Relaxed structures: CuSn with Pd on 1 of 10 Cu sites and Zn on 5 of 10 Sn sites

The cell and atoms relaxed within their starting symmetry. The learned potential PET-MAD chose the sites of any additives.

The crystal (Cu9PdSn5Zn5), relaxed in r2SCAN:
20
Lattice="6.5994 -0.7033 0.7131 -0.8005 6.5755 0.9075 1.2242 -2.2689 7.0347" pbc="T T T"
Sn 0.771 4.71 1.158
Cu 2.842 0.327 1.435
Zn 0.571 1.739 1.58
Cu 5.239 5.573 1.969
Pd 4.993 2.883 2.667
Zn 3.068 4.582 2.73
Cu 4.876 0.206 2.943
Zn 2.559 2.027 3.263
Cu 0.538 3.476 3.678
Sn 2.299 -0.814 3.821
Cu 6.905 0.317 4.815
Sn 5.036 4.569 4.919
Sn 4.548 1.513 5.227
Cu 2.476 3.393 5.462
Cu 2.043 0.917 5.954
Zn 2.946 -1.4 6.399
Zn 6.66 2.01 6.891
Sn 6.29 -0.958 7.321
Cu 4.429 3.319 7.331
Cu 4.039 0.58 7.802
